Relaxed structures from a DFT study of interstitial O at the 1/2⟨111⟩ 71° mixed dislocation in Mo (Im-3m)

They can include metastable forms and reference structures, such as a clean host or a free molecule. Learned potentials proposed many of the starting structures, and made any amorphous part.

The defect in the perfect supercell (Mo216O), relaxed in PBEsol with the first 21 atoms held:
217
Lattice="20.444 0 -0.9035 11.4997 19.9182 0 0 0 8.1315" pbc="T T T"
Mo 11.5 11.066 0
Mo 19.166 15.492 0
Mo 10.222 8.853 0.904
Mo 25.555 13.279 0.904
Mo 21.722 15.492 0.904
Mo 8.944 11.066 1.807
Mo 24.277 15.492 1.807
Mo 11.5 11.066 2.711
Mo 19.166 15.492 2.711
Mo 10.222 8.853 3.614
Mo 25.555 13.279 3.614
Mo 21.722 15.492 3.614
Mo 8.944 11.066 4.518
Mo 24.277 15.492 4.518
Mo 11.5 11.066 5.421
Mo 19.166 15.492 5.421
Mo 10.222 8.853 6.325
Mo 25.555 13.279 6.325
Mo 21.722 15.492 6.325
Mo 8.944 11.066 7.228
Mo 24.277 15.492 7.228
Mo 3.848 2.203 0.026
Mo 11.499 2.212 0
Mo 19.122 2.192 0.002
O 20.904 3.224 0.01
Mo 7.665 4.428 0.005
Mo 15.321 4.43 -0.011
Mo 11.495 6.639 -0.003
Mo 19.138 6.693 -0.028
Mo 7.667 8.855 -0.002
Mo 15.322 8.862 -0.012
Mo 23.002 8.865 -0.013
Mo 19.163 11.078 -0.012
Mo 7.665 13.278 0.001
Mo 15.331 13.277 0
Mo 23 13.281 -0.004
Mo 11.497 15.486 0.01
Mo 26.831 15.49 0.002
Mo 15.343 17.688 0.011
Mo 23 17.705 0.001
Mo 11.507 19.885 0.026
Mo 19.175 19.916 0.009
Mo 26.829 19.915 0.001
Mo 10.226 0.001 0.906
Mo 6.399 2.212 0.913
Mo 14.054 2.213 0.898
Mo 2.593 4.448 0.9
Mo 10.22 4.428 0.903
Mo 17.858 4.451 0.879
Mo 6.389 6.641 0.902
Mo 14.046 6.643 0.894
Mo 21.718 6.659 0.873
Mo 17.877 8.872 0.891
Mo 6.389 11.066 0.903
Mo 14.049 11.069 0.899
Mo 21.722 11.075 0.892
Mo 10.22 13.277 0.907
Mo 17.887 13.283 0.901
Mo 14.055 15.482 0.912
Mo 29.384 15.489 0.91
Mo 10.219 17.695 0.916
Mo 17.898 17.698 0.913
Mo 25.554 17.703 0.907
Mo 14.09 19.869 0.929
Mo 29.38 19.911 0.91
Mo 12.777 -0.002 1.808
Mo 8.949 2.214 1.811
Mo 16.607 2.214 1.802
Mo 5.104 4.432 1.807
Mo 12.773 4.426 1.802
Mo 20.43 4.428 1.786
Mo 8.943 6.641 1.807
Mo 24.273 6.645 1.803
Mo 16.596 6.654 1.789
Mo 5.113 8.853 1.8
Mo 12.771 8.856 1.8
Mo 20.44 8.868 1.787
Mo 16.603 11.076 1.792
Mo 24.279 11.068 1.801
Mo 12.775 13.277 1.81
Mo 20.445 13.284 1.801
Mo 16.614 15.483 1.814
Mo 12.784 17.682 1.83
Mo 20.449 17.704 1.812
Mo 28.108 17.698 1.816
Mo 16.633 19.9 1.828
Mo 1.458 1.98 2.006
Mo 15.333 -0.002 2.71
Mo 11.499 2.214 2.711
Mo 19.161 2.194 2.729
Mo 7.67 4.428 2.715
Mo 15.328 4.428 2.696
Mo 11.497 6.639 2.708
Mo 19.162 6.647 2.678
Mo 7.667 8.853 2.709
Mo 15.322 8.861 2.698
Mo 23 8.857 2.693
Mo 19.164 11.078 2.698
Mo 7.666 13.279 2.713
Mo 15.329 13.28 2.712
Mo 23.001 13.28 2.708
Mo 11.497 15.484 2.721
Mo 26.831 15.492 2.713
Mo 15.347 17.682 2.73
Mo 23.001 17.704 2.711
Mo 11.497 19.885 2.745
Mo 19.178 19.915 2.72
Mo 3.886 2.187 2.754
Mo 10.226 0.001 3.617
Mo 6.406 2.216 3.63
Mo 14.054 2.212 3.609
Mo 2.563 4.417 3.614
Mo 10.218 4.426 3.614
Mo 17.876 4.438 3.583
Mo 6.388 6.638 3.612
Mo 14.045 6.643 3.603
Mo 21.719 6.652 3.579
Mo 17.867 8.886 3.582
Mo 6.389 11.066 3.613
Mo 14.051 11.069 3.609
Mo 21.723 11.076 3.601
Mo 10.219 13.277 3.617
Mo 17.888 13.28 3.61
Mo 14.055 15.483 3.626
Mo 10.217 17.695 3.63
Mo 17.898 17.698 3.624
Mo 25.554 17.704 3.617
Mo 29.385 19.913 3.627
Mo 14.105 19.835 3.692
Mo 8.943 2.212 4.523
Mo 16.604 2.214 4.508
Mo 5.114 4.428 4.526
Mo 12.776 4.429 4.512
Mo 20.435 4.448 4.454
Mo 8.942 6.641 4.518
Mo 16.594 6.654 4.492
Mo 5.113 8.854 4.511
Mo 12.771 8.854 4.512
Mo 20.439 8.876 4.487
Mo 16.604 11.075 4.508
Mo 24.277 11.068 4.511
Mo 12.774 13.277 4.52
Mo 20.446 13.283 4.512
Mo 8.943 15.49 4.525
Mo 16.615 15.486 4.525
Mo 12.778 17.687 4.543
Mo 20.45 17.704 4.522
Mo 28.107 17.705 4.524
Mo 16.628 19.904 4.544
Mo 24.277 19.916 4.518
Mo 1.288 2.196 4.578
Mo 19.118 6.726 5.342
Mo 15.331 0.001 5.423
Mo 11.502 2.214 5.42
Mo 19.148 2.223 5.406
Mo 7.667 4.429 5.426
Mo 15.321 4.427 5.407
Mo 22.995 4.439 5.417
Mo 3.834 6.643 5.409
Mo 11.495 6.639 5.418
Mo 7.667 8.853 5.419
Mo 15.322 8.862 5.408
Mo 23.007 8.868 5.403
Mo 19.164 11.078 5.407
Mo 7.665 13.278 5.423
Mo 15.331 13.281 5.422
Mo 23.001 13.282 5.419
Mo 11.496 15.486 5.431
Mo 26.832 15.491 5.424
Mo 23.001 17.704 5.422
Mo 19.177 19.914 5.433
Mo 3.841 2.206 5.453
Mo 15.351 17.674 5.451
Mo 11.502 19.906 5.451
Mo 10.224 0 6.327
Mo 17.889 -0.002 6.331
Mo 6.392 2.213 6.339
Mo 14.049 2.215 6.318
Mo 10.221 4.426 6.324
Mo 17.855 4.446 6.292
Mo 6.386 6.642 6.325
Mo 14.044 6.644 6.315
Mo 21.725 6.697 6.276
Mo 17.873 8.879 6.303
Mo 6.389 11.065 6.323
Mo 14.05 11.069 6.319
Mo 21.724 11.077 6.312
Mo 10.22 13.279 6.327
Mo 17.889 13.281 6.32
Mo 14.055 15.482 6.335
Mo 29.385 15.491 6.332
Mo 10.22 17.702 6.341
Mo 17.898 17.7 6.335
Mo 25.554 17.703 6.327
Mo 14.057 19.913 6.356
Mo 20.327 4.695 7.026
Mo 12.778 0 7.228
Mo 1.273 2.205 7.245
Mo 8.947 2.215 7.232
Mo 16.601 2.208 7.224
Mo 5.112 4.423 7.228
Mo 12.773 4.428 7.223
Mo 8.943 6.641 7.228
Mo 16.591 6.661 7.205
Mo 5.113 8.857 7.221
Mo 12.772 8.855 7.223
Mo 20.437 8.88 7.204
Mo 16.604 11.077 7.219
Mo 24.28 11.069 7.223
Mo 12.774 13.277 7.232
Mo 20.445 13.284 7.224
Mo 16.615 15.484 7.24
Mo 12.78 17.689 7.245
Mo 20.45 17.702 7.234
Mo 28.107 17.705 7.235
Mo 16.622 19.909 7.244
Mo 3.832 6.637 8.129
